Relaxed point defects in InLiSeS15Mg14 (Cm)

Each is one defect in a periodic cell, named by the atoms that it adds and removes. Nearby atoms may have rearranged, and its site needn't be the most stable one. Unless it was free, the lattice is the bulk crystal's, which may come from another functional.

Se in place of one Mg atom (In4Li4Mg55S60Se5, charge +1, atomic moments summing to 0.6 μB), relaxed in r2SCAN:
128
Lattice="8.0376 -8.0418 0.0047 8.0376 8.0418 0.0047 0.0135 0 22.6665" pbc="T T T"
S 10.038 -3.98 1.329
Se 2.07 -0.051 1.311
Se 6.113 -4.02 1.447
Se 10.122 -0.029 1.442
Se 6.106 4.022 1.448
S 6.003 -0.002 1.46
S 14.013 0.004 1.465
S 10.031 4.049 1.46
Se 2.411 2.096 2.587
Mg 6.036 -1.956 2.938
Mg 14.064 -1.951 2.944
Mg 6.112 1.941 2.924
Mg 14.067 1.961 2.948
Mg 10.071 2.067 2.925
Mg 10.031 -2.04 2.997
Mg 10.049 5.944 3.001
S 4.027 -2.001 4.341
S 12.055 -2.016 4.343
S 8.08 2.019 4.344
S 12.06 1.994 4.341
S 8.031 6.021 4.34
S 7.988 -6.041 4.384
S 8.029 -2.029 4.354
S 4.168 1.983 4.45
Mg 4.037 -4.037 5.756
Mg 8.035 -4.033 5.782
Mg 12.07 -3.975 5.82
Mg 4.014 -0.07 5.84
Mg 8.061 -0.001 5.761
Mg 12.05 0.001 5.775
Mg 8.041 4.018 5.775
Mg 8.05 8.029 5.773
S 6.026 -4.026 7.169
S 10.05 -4.024 7.17
S 2.001 -0.011 7.185
S 6.052 -0.006 7.166
S 10.05 -0.006 7.17
S 14.066 -0.009 7.158
S 6.044 4.02 7.177
S 10.059 4.02 7.153
Mg 10.048 -6.032 8.591
Mg 6.039 -2.019 8.585
Mg 10.049 -2.012 8.587
Mg 14.073 -2.005 8.59
Mg 6.037 2.004 8.584
Mg 10.053 2.012 8.575
Mg 14.067 2 8.578
Mg 10.048 6.013 8.592
S 8.035 -6.034 9.976
S 4.025 -2.013 9.973
S 8.043 -2.013 9.982
S 12.06 -2.012 9.978
S 4.024 2.008 9.972
S 8.045 2.01 9.975
S 12.058 2.008 9.975
S 8.04 6.027 9.982
Mg 8.037 -4.025 11.384
Mg 4.02 -0.002 11.379
Mg 8.041 0 11.384
Mg 12.058 0 11.383
Mg 16.074 -0.001 11.389
Mg 4.022 4.019 11.379
Mg 8.037 4.017 11.385
Mg 12.059 4.017 11.383
S 6.028 -4.021 12.783
S 10.049 -4.022 12.782
S 2.01 0.002 12.778
S 6.028 0.001 12.781
S 10.05 0 12.784
S 14.064 0.001 12.79
S 6.028 4.019 12.785
S 10.047 4.021 12.782
Mg 10.049 -6.03 14.183
Mg 6.027 -2.01 14.18
Mg 10.046 -2.011 14.181
Mg 14.064 -2.011 14.187
Mg 6.027 2.01 14.183
Mg 10.047 2.011 14.181
Mg 14.063 2.013 14.189
Mg 10.047 6.032 14.179
S 8.038 -6.03 15.589
S 4.016 -2.013 15.585
S 8.037 -2.003 15.588
S 12.053 -2.012 15.593
S 4.017 2.015 15.592
S 8.037 2.009 15.589
S 12.052 2.02 15.595
S 8.038 6.036 15.588
Mg 8.035 -4.016 16.973
Mg 12.049 -4.018 16.993
Mg 4.023 -0.002 16.972
Mg 8.033 0.003 16.99
Mg 12.051 0.005 16.974
Mg 16.073 0.003 16.989
Mg 8.045 4.023 16.973
Mg 12.04 4.027 16.996
S 6.029 -4.005 18.386
S 10.031 -4.013 18.407
S 2.017 -0.004 18.388
S 6.017 -0.005 18.404
S 10.051 0.014 18.396
S 14.053 0.015 18.396
S 6.038 4.018 18.386
S 10.029 4.026 18.419
Mg 10.039 -6.038 19.769
Mg 2.008 -1.998 19.793
Mg 6.021 -2.015 19.796
Mg 10.034 -1.99 19.78
Mg 14.072 -2.008 19.756
Mg 6.046 2.011 19.775
Mg 10.035 2.009 19.807
Mg 14.025 2.034 19.772
S 8.012 -6.011 21.172
S 4.01 -1.99 21.214
S 8.036 -2.021 21.206
S 12.065 -1.953 21.175
S 4.017 1.996 21.176
S 8.027 2.028 21.223
S 12.044 2.004 21.219
S 8.021 6.013 21.208
Li 8.027 -4.031 22.52
Li 4.215 0.013 22.536
In 4.126 4.047 22.525
In 8.019 -0.001 22.646
Li 12.137 0.018 22.598
In 15.91 0.017 22.571
Li 8.148 4.019 22.609
In 12.051 4.024 22.652

Se in place of one Mg atom (In4Li4Mg55S60Se5, charge -1, atomic moments summing to 0.6 μB), relaxed in r2SCAN:
128
Lattice="8.0376 -8.0418 0.0047 8.0376 8.0418 0.0047 0.0135 0 22.6665" pbc="T T T"
In 8.068 -8.003 0.018
S 10.008 -3.986 1.342
Se 6.113 -4.01 1.393
S 6.045 -0.023 1.406
Se 10.15 0.011 1.43
S 14.027 -0.031 1.396
Se 6.132 4.052 1.356
S 10.03 4.072 1.444
Se 2.083 0.127 1.501
Mg 13.96 1.934 2.819
Mg 6.177 1.971 2.79
Mg 10.071 -2.15 2.851
Mg 2.02 -1.978 2.904
Mg 6.045 -1.959 2.918
Mg 14.086 -1.965 2.905
Mg 10.062 2.094 2.891
Se 2.064 1.77 4.045
S 4.033 -2.016 4.327
S 8.061 -2.045 4.311
S 12.073 -2.011 4.313
S 8.099 2.01 4.324
S 12.024 1.994 4.328
S 8.047 5.996 4.332
S 7.634 -6.101 4.506
S 4.486 1.965 4.505
Mg 4.041 -4.032 5.722
Mg 8.016 -4.039 5.732
Mg 8.032 -0.026 5.71
Mg 12.06 -0.018 5.733
Mg 4.074 4.032 5.725
Mg 8.038 4.002 5.744
Mg 3.961 -0.031 5.763
Mg 8.072 7.981 5.777
S 10.064 -4.054 7.128
S 10.04 -0.028 7.144
S 6.015 -4.027 7.182
S 6.041 -0.054 7.172
S 14.048 -0.056 7.189
S 6.058 4.023 7.195
S 10.062 3.998 7.154
S 2.003 -0.062 7.257
Mg 10.044 -2.041 8.537
Mg 6.028 1.975 8.535
Mg 10.047 1.98 8.543
Mg 14.064 1.978 8.542
Mg 6.03 -2.032 8.58
Mg 2.01 1.997 8.561
Mg 6.026 6.011 8.597
Mg 10.048 5.966 8.613
S 8.03 -6.039 9.97
S 4.026 -2.038 10.002
S 8.051 -2.031 9.975
S 12.035 -2.031 9.982
S 4.023 1.999 9.969
S 8.038 1.989 9.961
S 12.052 1.99 9.966
S 8.032 6.005 10.009
Mg 8.034 -4.035 11.374
Mg 4.016 -0.009 11.369
Mg 8.04 -0.016 11.365
Mg 12.047 -0.015 11.369
Mg 16.073 -0.006 11.378
Mg 4.013 4.004 11.373
Mg 8.03 3.986 11.38
Mg 12.057 3.988 11.383
S 6.028 -4.031 12.785
S 10.041 -4.029 12.786
S 2.007 0.002 12.778
S 6.03 -0.005 12.776
S 10.043 -0.008 12.785
S 14.057 -0.006 12.781
S 6.021 4.01 12.784
S 10.043 4.006 12.785
Mg 10.045 -6.033 14.191
Mg 6.027 -2.015 14.18
Mg 10.045 -2.017 14.189
Mg 14.064 -2.016 14.185
Mg 6.028 2.002 14.185
Mg 10.047 2 14.189
Mg 14.065 2.002 14.189
Mg 10.046 6.027 14.176
S 8.033 -6.03 15.587
S 4.016 -2.01 15.579
S 8.033 -2.003 15.588
S 12.056 -2.015 15.589
S 4.02 2.022 15.583
S 8.037 2.01 15.586
S 12.056 2.018 15.59
S 8.038 6.042 15.579
Mg 8.039 -8.035 17.002
Mg 8.037 -4.016 16.992
Mg 12.064 -4.018 17.016
Mg 4.025 0.008 16.979
Mg 8.033 0.005 17.005
Mg 12.066 0.002 16.987
Mg 8.048 4.029 16.98
Mg 12.054 4.027 17.004
S 6.031 -4.003 18.388
S 10.039 -4.016 18.39
S 2.025 0.015 18.372
S 6.017 0.02 18.392
S 10.059 0.018 18.375
S 14.061 0.017 18.392
S 6.056 4.036 18.384
S 10.04 4.039 18.397
Mg 6.026 -6.013 19.806
Mg 10.058 -6.028 19.815
Mg 2.017 -1.977 19.797
Mg 6.014 -1.992 19.802
Mg 10.064 -1.992 19.789
Mg 6.037 2.037 19.812
Mg 10.051 2.017 19.799
Mg 6.058 6.045 19.805
S 8.039 -2.008 21.15
S 12.076 -1.966 21.144
S 8.033 -6.016 21.172
S 4.011 -1.947 21.202
S 4.033 2.031 21.175
S 8.054 2.025 21.194
S 12.049 2.039 21.197
S 8.065 6.058 21.194
In 3.999 -3.974 22.638
Li 8.183 -4.002 22.557
In 8.068 -0.018 22.625
Li 12.154 0.002 22.551
Li 4.102 0.075 22.621
Li 8.17 4.052 22.562
In 11.978 -3.973 22.651

Se in place of one In atom (In3Li4Mg56S60Se5, charge +1), loosely relaxed in r2SCAN:
128
Lattice="8.0376 -8.0418 0.0047 8.0376 8.0418 0.0047 0.0135 0 22.6665" pbc="T T T"
Se 6.123 -4.02 1.433
S 10.037 -4.029 1.448
Se 2.099 0 1.437
Se 10.093 -0.003 1.369
Se 6.125 4.017 1.433
S 10.034 4.028 1.447
S 5.99 -0.004 1.47
S 14.033 -0.001 1.455
Mg 10.051 -5.982 2.937
Mg 10.033 -2.115 2.946
Mg 14.08 -1.953 2.931
Mg 14.078 1.95 2.933
Mg 10.033 2.114 2.944
Mg 10.051 5.98 2.936
Mg 6.034 -1.998 2.966
Mg 6.035 1.993 2.963
S 8.043 -6.019 4.329
S 4.021 -2.002 4.33
S 8.046 -2.013 4.34
S 12.051 -1.987 4.305
S 4.023 2 4.33
S 8.047 2.011 4.338
S 12.049 1.985 4.306
S 8.043 6.017 4.328
Mg 4.032 -4.032 5.734
Mg 0.018 -0.002 5.734
Mg 4.033 4.03 5.733
Mg 8.035 -4.028 5.767
Mg 4.015 -0.001 5.763
Mg 8.057 0 5.767
Mg 12.051 -0.001 5.761
Mg 8.035 4.025 5.765
S 6.025 -4.025 7.147
S 10.06 -4.018 7.135
S 2.009 -0.001 7.148
S 6.036 0 7.141
S 14.074 -0.001 7.133
S 6.025 4.024 7.146
S 10.059 4.016 7.135
S 10.055 -0.001 7.162
Mg 10.054 -6.027 8.56
Mg 6.031 -2.01 8.561
Mg 10.055 -2.017 8.569
Mg 14.072 -2.004 8.563
Mg 6.031 2.01 8.561
Mg 10.054 2.016 8.569
Mg 14.072 2.003 8.563
Mg 10.053 6.026 8.56
S 8.043 -6.032 9.959
S 4.021 -2.01 9.959
S 8.041 -2.012 9.962
S 12.065 -2.009 9.966
S 4.022 2.01 9.959
S 8.041 2.012 9.962
S 12.064 2.01 9.965
S 8.042 6.032 9.96
Mg 8.041 -4.023 11.37
Mg 12.061 -4.021 11.373
Mg 4.02 0 11.369
Mg 8.041 0 11.372
Mg 12.062 0 11.375
Mg 16.08 0 11.377
Mg 8.041 4.023 11.37
Mg 12.061 4.021 11.373
S 6.032 -4.022 12.777
S 10.05 -4.023 12.779
S 2.013 0.002 12.78
S 6.029 0.002 12.779
S 10.052 0.001 12.782
S 14.069 0.001 12.787
S 6.032 4.024 12.777
S 10.05 4.024 12.779
Mg 6.034 -6.028 14.181
Mg 10.049 -6.029 14.184
Mg 6.029 -2.012 14.175
Mg 10.054 -2.013 14.178
Mg 14.071 -2.011 14.185
Mg 6.028 2.015 14.176
Mg 10.054 2.015 14.179
Mg 10.05 6.032 14.184
S 8.04 -6.031 15.601
S 4.022 -2.016 15.597
S 8.04 -2.009 15.589
S 12.06 -2.02 15.602
S 4.021 2.021 15.599
S 8.04 2.012 15.589
S 12.061 2.024 15.602
S 8.04 6.037 15.6
Mg 4.023 -4.016 17.007
Mg 8.046 -4.016 16.98
Mg 12.058 -4.02 17.012
Mg 4.018 0.002 16.973
Mg 8.038 0.001 16.975
Mg 12.076 0.002 16.97
Mg 16.075 0.002 17.006
Mg 8.045 4.021 16.978
S 6.054 -4.01 18.42
S 10.032 -4.015 18.432
S 2.024 0.003 18.399
S 6.028 0.004 18.405
S 10.061 0.002 18.386
S 14.056 0.002 18.42
S 6.052 4.019 18.416
S 10.034 4.022 18.427
Mg 6.044 -6.027 19.804
Mg 10.043 -6.044 19.809
Mg 2.006 -1.993 19.803
Mg 5.985 -2 19.783
Mg 10.12 -1.987 19.774
Mg 5.988 2.011 19.782
Mg 10.119 1.995 19.769
Mg 6.042 6.031 19.805
S 8.041 -6.018 21.22
S 4.017 -1.992 21.214
S 8.063 -1.976 21.232
S 12.07 -2 21.222
S 4.018 1.993 21.212
S 8.065 1.991 21.218
S 12.071 2.004 21.218
S 8.041 6.021 21.217
Li 12.214 0.003 22.548
Li 8.157 -4.06 22.632
Li 4.094 0.001 22.57
Se 7.997 0.003 22.628
Li 8.156 4.054 22.623
In 12.059 -4.027 22.655
In 16.062 0 22.667
In 12.053 4.028 22.656

Se in place of one In atom (In3Li4Mg56S60Se5, charge +2, atomic moments summing to 0.7 μB), relaxed in r2SCAN:
128
Lattice="8.0376 -8.0418 0.0047 8.0376 8.0418 0.0047 0.0135 0 22.6665" pbc="T T T"
Se 10.066 0 1.342
Se 6.127 -4.018 1.423
S 10.039 -4.028 1.445
Se 2.115 0 1.442
S 6.029 0 1.39
Se 6.127 4.019 1.423
S 10.038 4.028 1.446
S 14.038 0 1.457
Mg 10.049 -5.983 2.944
Mg 14.089 -1.951 2.938
Mg 14.09 1.95 2.938
Mg 10.049 5.983 2.944
Mg 10.027 -2.151 2.973
Mg 6.045 -2.026 2.975
Mg 6.045 2.028 2.975
Mg 10.027 2.152 2.973
S 8.046 -6.014 4.329
S 4.031 -1.989 4.313
S 8.044 -2.001 4.337
S 12.049 -1.977 4.29
S 4.031 1.991 4.312
S 8.043 2.003 4.337
S 12.05 1.979 4.29
S 8.046 6.015 4.328
Mg 4.035 -4.029 5.733
Mg 0.018 0.001 5.742
Mg 4.035 4.031 5.733
Mg 8.033 -4.025 5.777
Mg 4.015 0.001 5.777
Mg 8.055 0.001 5.791
Mg 12.05 0.001 5.773
Mg 8.032 4.027 5.776
S 6.021 -4.023 7.141
S 10.063 -4.015 7.126
S 2.009 0.001 7.146
S 6.033 0.001 7.145
S 14.074 0.002 7.13
S 6.021 4.026 7.141
S 10.063 4.018 7.125
S 10.057 0.002 7.163
Mg 10.051 -6.024 8.563
Mg 6.028 -2.011 8.569
Mg 10.055 -2.017 8.574
Mg 14.07 -2.001 8.567
Mg 6.028 2.014 8.569
Mg 10.055 2.02 8.574
Mg 14.07 2.004 8.567
Mg 10.051 6.027 8.563
S 8.041 -6.031 9.957
S 4.018 -2.009 9.959
S 8.04 -2.012 9.96
S 12.064 -2.008 9.966
S 4.018 2.012 9.959
S 8.04 2.015 9.96
S 12.063 2.011 9.966
S 8.041 6.034 9.957
Mg 8.042 -8.04 11.372
Mg 8.04 -4.022 11.369
Mg 12.06 -4.02 11.372
Mg 4.016 0.002 11.368
Mg 8.04 0.002 11.372
Mg 12.063 0.002 11.375
Mg 8.04 4.025 11.369
Mg 12.06 4.022 11.372
S 6.03 -4.023 12.776
S 10.049 -4.023 12.778
S 2.011 0.001 12.784
S 6.025 0.001 12.779
S 10.053 0.001 12.782
S 14.069 0.001 12.79
S 6.03 4.025 12.775
S 10.049 4.026 12.778
Mg 6.034 -6.027 14.176
Mg 10.048 -6.028 14.179
Mg 6.024 -2.014 14.166
Mg 10.056 -2.014 14.169
Mg 6.024 2.017 14.166
Mg 10.056 2.017 14.169
Mg 6.034 6.029 14.176
Mg 10.047 6.03 14.179
S 8.04 -6.032 15.605
S 4.02 -2.024 15.604
S 8.039 -2.012 15.582
S 12.06 -2.025 15.608
S 4.02 2.025 15.605
S 8.039 2.014 15.583
S 12.06 2.027 15.608
S 8.039 6.034 15.606
Mg 8.037 0 16.943
Mg 8.044 -4.014 16.967
Mg 12.057 -4.021 17.013
Mg 4.011 0 16.955
Mg 12.081 0.001 16.955
Mg 16.075 0.001 16.998
Mg 8.044 4.016 16.966
Mg 12.058 4.022 17.013
S 6.061 -4.008 18.436
S 2.027 -0.001 18.401
S 6.034 0.001 18.396
S 10.051 0.001 18.379
S 14.053 -0.001 18.422
S 6.062 4.007 18.435
S 10.019 -4.006 18.451
S 10.019 4.006 18.451
Mg 6.047 -6.034 19.8
Mg 10.036 -6.05 19.801
Mg 5.933 -1.99 19.755
Mg 10.162 -1.973 19.752
Mg 5.932 1.991 19.756
Mg 10.163 1.974 19.752
Mg 6.046 6.033 19.801
Mg 10.036 6.049 19.802
S 8.041 -6.014 21.222
S 4.008 -1.996 21.217
S 12.074 -1.999 21.23
S 4.007 1.996 21.217
S 12.075 1.999 21.23
S 8.041 6.014 21.223
S 8.052 -1.879 21.291
S 8.052 1.878 21.292
Li 4.069 0 22.532
Li 12.259 0 22.527
Se 8.024 -0.001 22.637
Li 8.164 -4.086 22.658
In 12.057 -4.028 22.657
In 16.076 0 22.672
In 12.054 4.029 22.658
Li 8.164 4.085 22.659

Li in place of one S atom (In4Li5Mg56S59Se4, charge +1), relaxed in r2SCAN:
128
Lattice="8.0376 -8.0418 0.0047 8.0376 8.0418 0.0047 0.0135 0 22.6665" pbc="T T T"
In 12.015 -4.036 0.009
In 12.023 4.023 0.007
Li 4.574 -0.026 0.127
In 15.942 -0.006 0.079
In 7.583 -0.024 0.378
Se 6.139 -3.993 1.407
Se 2.171 0 1.369
Se 10.042 0.001 1.418
Se 6.138 4.008 1.414
S 10.036 -4.019 1.473
S 13.987 0.008 1.505
S 10.039 4.021 1.469
Mg 10.09 -5.971 2.917
Mg 6.143 -1.975 2.924
Mg 10.11 -2.024 2.916
Mg 10.106 2.03 2.912
Mg 10.102 5.974 2.917
Mg 6.056 -6.042 2.952
Mg 14.094 -1.975 2.961
Mg 6.12 2.065 3
S 8.089 -6.02 4.314
S 8.099 -1.993 4.335
S 12.099 -2.005 4.35
S 4.106 -1.949 4.269
S 4.082 1.979 4.295
S 8.102 2.013 4.347
S 12.096 2.022 4.344
S 8.095 6.033 4.312
Mg 4.088 -3.986 5.72
Mg 0.056 0.007 5.738
Mg 4.073 4.016 5.744
Mg 8.077 -4.015 5.753
Mg 4.069 0.004 5.771
Mg 8.104 0.003 5.78
Mg 12.097 0.011 5.767
Mg 8.089 4.04 5.765
S 6.073 -4.006 7.144
S 10.097 -4.023 7.135
S 2.056 0.004 7.144
S 14.123 0.005 7.143
S 6.075 4.02 7.145
S 10.115 4.042 7.13
S 6.08 0.005 7.153
S 10.1 0.006 7.174
Mg 6.074 -6.025 8.561
Mg 2.058 -2.006 8.569
Mg 6.075 -2.005 8.579
Mg 10.096 -2.017 8.576
Mg 2.053 2.018 8.566
Mg 6.075 2.015 8.577
Mg 10.101 2.032 8.57
Mg 6.074 6.037 8.564
S 8.081 -6.027 9.968
S 4.062 -2.012 9.975
S 8.084 -2.013 9.976
S 12.106 -2.013 9.975
S 4.06 2.014 9.971
S 8.087 2.017 9.97
S 12.108 2.017 9.974
S 8.083 6.029 9.968
Mg 4.062 -4.023 11.393
Mg 8.076 -4.022 11.392
Mg 0.044 0.001 11.375
Mg 4.05 0.001 11.383
Mg 8.076 0.002 11.386
Mg 12.103 0.001 11.385
Mg 4.061 4.023 11.391
Mg 8.076 4.022 11.391
S 6.069 -4.029 12.808
S 10.085 -4.028 12.803
S 2.045 -0.004 12.8
S 6.055 -0.002 12.79
S 10.089 -0.003 12.787
S 14.115 -0.003 12.795
S 6.068 4.021 12.806
S 10.084 4.02 12.803
Mg 6.077 -6.046 14.208
Mg 2.039 -2.016 14.207
Mg 6.043 -2.009 14.201
Mg 10.085 -2.009 14.198
Mg 2.038 2.007 14.207
Mg 6.044 2.002 14.201
Mg 10.085 2.001 14.198
Mg 6.079 6.037 14.207
S 4.037 -2.029 15.641
S 8.061 -1.998 15.594
S 12.101 -2.003 15.61
S 4.037 2.014 15.637
S 8.062 1.984 15.594
S 12.098 1.99 15.612
S 8.079 -6.045 15.652
S 8.081 6.029 15.653
Mg 8.044 -3.994 16.991
Mg 4.056 -0.007 17.019
Mg 8.065 -0.007 17.023
Mg 12.088 -0.007 17.032
Mg 4.056 4.047 17.014
Mg 8.043 3.978 16.993
Mg 12.088 3.979 17.025
Mg 0.032 -0.007 17.059
S 6.062 -4.018 18.441
S 10.052 -3.905 18.409
S 6.045 -0.008 18.431
S 10.077 -0.007 18.434
S 10.046 3.888 18.418
S 6.061 3.997 18.444
S 2.069 -0.007 18.524
S 14.089 -0.01 18.469
Mg 10.067 -5.884 19.711
Mg 10.06 5.873 19.716
Mg 6.067 -6.023 19.836
Mg 6.089 -2.005 19.842
Mg 6.089 1.985 19.848
Mg 6.064 6.003 19.836
Mg 9.995 -1.936 19.918
Mg 9.991 1.917 19.926
S 8.122 -6.067 21.235
S 12.082 -2.032 21.238
S 4.001 -1.936 21.236
S 4.003 1.926 21.24
S 12.084 2.017 21.239
S 8.115 6.047 21.242
S 8.002 -1.962 21.318
S 7.996 1.933 21.332
Li 2.447 0.006 21.413
Li 8.177 -3.995 22.568
Li 12.076 -0.007 22.612
Li 8.181 3.972 22.573

Li in place of one S atom (In4Li5Mg56S59Se4, charge +3), loosely relaxed in r2SCAN:
128
Lattice="8.0376 -8.0418 0.0047 8.0376 8.0418 0.0047 0.0135 0 22.6665" pbc="T T T"
S 10.044 -4.026 1.435
S 14.105 0.016 1.428
Se 6.137 4.022 1.403
Se 6.059 -3.881 1.455
Se 2.152 -0.046 1.496
Se 10.128 0.035 1.472
S 10.121 4.108 1.459
Li 4.056 -2.047 1.585
Mg 10.052 -5.941 2.937
Mg 10.057 -2.103 2.92
Mg 14.012 -1.918 2.911
Mg 14.091 1.94 2.888
Mg 10.067 2.15 2.94
Mg 9.793 5.979 3.06
Mg 6.017 2.476 3.341
Mg 6.074 -2.826 3.773
S 8.032 -5.943 4.314
S 3.912 -1.989 4.286
S 12.036 -1.976 4.322
S 12.088 2.062 4.299
S 8.157 -2.015 4.44
S 3.96 2.053 4.399
S 8.1 2.072 4.388
S 7.886 6.039 4.425
Mg 8.008 -7.966 5.79
Mg 12.037 -3.935 5.839
Mg 4.001 0.029 5.808
Mg 8.077 0.038 5.828
Mg 12.051 0.04 5.765
Mg 11.928 3.994 5.829
Mg 8.182 -4.035 5.895
Mg 8.019 4.058 5.896
S 6.014 -3.937 7.011
S 1.988 0.027 7.141
S 6.03 0.034 7.118
S 14.045 0.059 7.146
S 10.077 0.047 7.175
S 5.999 4.046 7.19
S 10.016 4.059 7.23
S 10.108 -3.997 7.269
Mg 6.024 -5.963 8.542
Mg 6.036 -1.968 8.562
Mg 2.008 -1.949 8.625
Mg 10.076 -1.947 8.638
Mg 14.068 -1.949 8.599
Mg 2.037 2.004 8.634
Mg 6.024 2.025 8.605
Mg 10.056 2.028 8.639
S 8.023 -5.99 9.935
S 8.033 -1.982 9.948
S 4.043 -1.983 9.951
S 12.081 -1.968 9.995
S 4.039 2.019 9.993
S 8.035 2.031 9.972
S 12.087 2.061 9.96
S 8.034 6.071 9.974
Mg 8.041 -7.995 11.375
Mg 4.045 -3.985 11.385
Mg 8.053 -3.992 11.372
Mg 12.082 -3.994 11.394
Mg 4.052 0.012 11.395
Mg 8.053 0.02 11.383
Mg 12.088 0.05 11.388
Mg 8.054 4.051 11.382
S 6.053 -4.003 12.776
S 10.061 -4.003 12.767
S 2.024 0.025 12.752
S 6.058 0.017 12.779
S 10.069 0.026 12.767
S 14.087 0.032 12.781
S 6.055 4.039 12.781
S 10.069 4.042 12.77
Mg 2.042 -1.984 14.147
Mg 6.063 -6.012 14.171
Mg 6.062 -1.992 14.159
Mg 10.075 -1.99 14.155
Mg 14.099 -1.983 14.161
Mg 2.037 2.027 14.157
Mg 6.069 2.026 14.166
Mg 10.078 2.031 14.167
S 8.07 -6.039 15.586
S 4.055 -1.989 15.566
S 8.065 -2.001 15.575
S 12.086 -2.002 15.569
S 4.054 2.01 15.568
S 8.074 2.019 15.594
S 12.089 2.025 15.588
S 8.076 6.062 15.564
Mg 4.084 -3.996 16.929
Mg 8.055 -4.018 16.926
Mg 4.052 0.011 16.948
Mg 8.056 -0.002 16.948
Mg 12.11 0.002 16.937
Mg 4.076 4.023 16.922
Mg 8.079 4.056 16.921
Mg 0.053 -0.001 16.968
S 10.076 -4.051 18.323
S 10.102 4.08 18.35
S 6.071 -4.025 18.41
S 2.072 0.002 18.424
S 6.05 -0.003 18.412
S 10.085 -0.018 18.374
S 14.102 -0.017 18.395
S 6.086 4.044 18.367
Mg 10.113 2.053 19.604
Mg 6.111 -6.058 19.737
Mg 10.062 -6.001 19.738
Mg 10.144 -2.075 19.659
Mg 6.056 -2.013 19.75
Mg 6.064 2.039 19.704
Mg 2.048 -2.01 19.768
Mg 6.068 6.025 19.768
S 8.12 -2.086 21.141
S 12.067 1.852 21.135
S 4.066 2.068 21.142
S 8.131 2.111 21.124
S 8.081 -6.001 21.233
S 12.069 -1.98 21.198
S 8.087 6.003 21.212
S 4.079 -2.063 21.289
In 8.65 0.012 22.141
Li 3.611 0.074 22.166
In 12.041 3.806 22.514
Li 8.169 -4.022 22.629
In 12.038 -3.996 22.614
Li 12.228 -0.063 22.624
In 0.026 -0.012 22.594
Li 8.219 4.054 22.615

Li in place of one S atom (In4Li5Mg56S59Se4, charge -1), relaxed in r2SCAN:
128
Lattice="8.0376 -8.0418 0.0047 8.0376 8.0418 0.0047 0.0135 0 22.6665" pbc="T T T"
Se 9.819 0 1.337
S 10.041 -4 1.427
Se 2.116 0 1.431
S 10.04 4 1.428
Se 6.121 -3.829 1.524
S 14.028 -0.001 1.468
Se 6.121 3.827 1.524
Mg 10.033 -1.989 2.842
Mg 10.035 1.989 2.841
Mg 6.012 -6.01 2.876
Mg 9.967 -5.894 2.912
Mg 6.157 -1.562 2.932
Mg 6.16 1.558 2.93
Mg 9.967 5.894 2.911
Mg 6.012 6.008 2.876
Li 3.965 0.002 3.042
S 7.996 -6.027 4.334
S 12.046 -2.004 4.295
S 12.047 2.003 4.295
S 7.997 6.025 4.333
S 8.113 -2.054 4.376
S 3.93 -1.968 4.358
S 3.93 1.967 4.358
S 8.114 2.053 4.375
Mg 12.042 -4.013 5.698
Mg 0.004 -0.001 5.717
Mg 8.069 0 5.691
Mg 12.054 0 5.703
Mg 12.041 4.012 5.699
Mg 8.033 -4.033 5.754
Mg 8.033 4.032 5.753
Mg 4.011 0 5.866
S 6.005 -4.022 7.138
S 14.064 0 7.136
S 6.005 4.021 7.138
S 10.056 -4.029 7.159
S 1.973 0 7.199
S 6.069 0 7.164
S 10.069 -0.001 7.151
S 10.056 4.028 7.159
Mg 10.065 -2.009 8.544
Mg 14.066 -2.008 8.542
Mg 10.065 2.008 8.544
Mg 14.065 2.008 8.543
Mg 10.053 -6.018 8.577
Mg 6.047 -2.019 8.551
Mg 6.047 2.019 8.551
Mg 10.054 6.017 8.577
S 8.033 -6.025 9.963
S 4.037 -2.011 9.965
S 8.056 -2.015 9.957
S 12.069 -2.013 9.967
S 4.037 2.011 9.964
S 8.056 2.014 9.957
S 12.069 2.011 9.967
S 8.033 6.024 9.963
Mg 4.041 -4.022 11.374
Mg 8.055 -4.017 11.372
Mg 0.011 0 11.355
Mg 4.046 0 11.371
Mg 8.058 0 11.358
Mg 12.074 -0.001 11.371
Mg 4.041 4.022 11.374
Mg 8.055 4.017 11.372
S 6.052 -4.015 12.778
S 10.064 -4.02 12.776
S 2.024 0 12.755
S 6.057 0 12.77
S 10.062 0 12.768
S 14.085 0 12.773
S 6.052 4.014 12.778
S 10.064 4.019 12.776
Mg 6.059 -6.031 14.183
Mg 2.031 -2.006 14.177
Mg 6.064 -2.003 14.195
Mg 10.066 -2.005 14.19
Mg 2.031 2.005 14.177
Mg 6.064 2.002 14.195
Mg 10.066 2.005 14.19
Mg 6.059 6.031 14.182
S 8.065 -6.039 15.584
S 4.042 -2.001 15.566
S 8.068 -2 15.598
S 12.085 -2.01 15.57
S 4.042 2.001 15.566
S 8.068 2 15.599
S 12.084 2.01 15.569
S 8.065 6.039 15.584
Mg 4.045 -4.016 16.977
Mg 8.078 -4.022 17.003
Mg 0.023 0 17.012
Mg 4.044 0 17.001
Mg 12.106 0 16.989
Mg 4.045 4.016 16.977
Mg 8.078 4.022 17.003
Mg 8.079 0 17.053
S 6.051 -4.045 18.356
S 10.092 -4.042 18.378
S 2.035 0 18.401
S 6.034 0 18.396
S 10.13 -0.001 18.392
S 14.09 -0.001 18.423
S 6.051 4.044 18.356
S 10.092 4.041 18.378
Mg 6.054 -6.011 19.818
Mg 2.03 -2.014 19.817
Mg 6.1 -2.041 19.802
Mg 10.098 -2.019 19.818
Mg 2.03 2.013 19.817
Mg 6.099 2.041 19.803
Mg 10.099 2.018 19.818
Mg 6.053 6.009 19.819
S 8.105 -2.13 21.086
S 8.105 2.13 21.085
S 8.056 -6.015 21.235
S 4.047 -1.997 21.186
S 12.113 -2.016 21.246
S 4.046 1.996 21.186
S 12.113 2.015 21.246
S 8.056 6.014 21.235
Li 8.127 -3.953 22.587
Li 4.361 -0.001 22.556
In 7.344 0 22.573
In 16.015 0 22.634
Li 8.127 3.952 22.587
In 4.058 -3.986 22.666
Li 11.987 -0.001 22.664
In 4.059 3.985 22.665
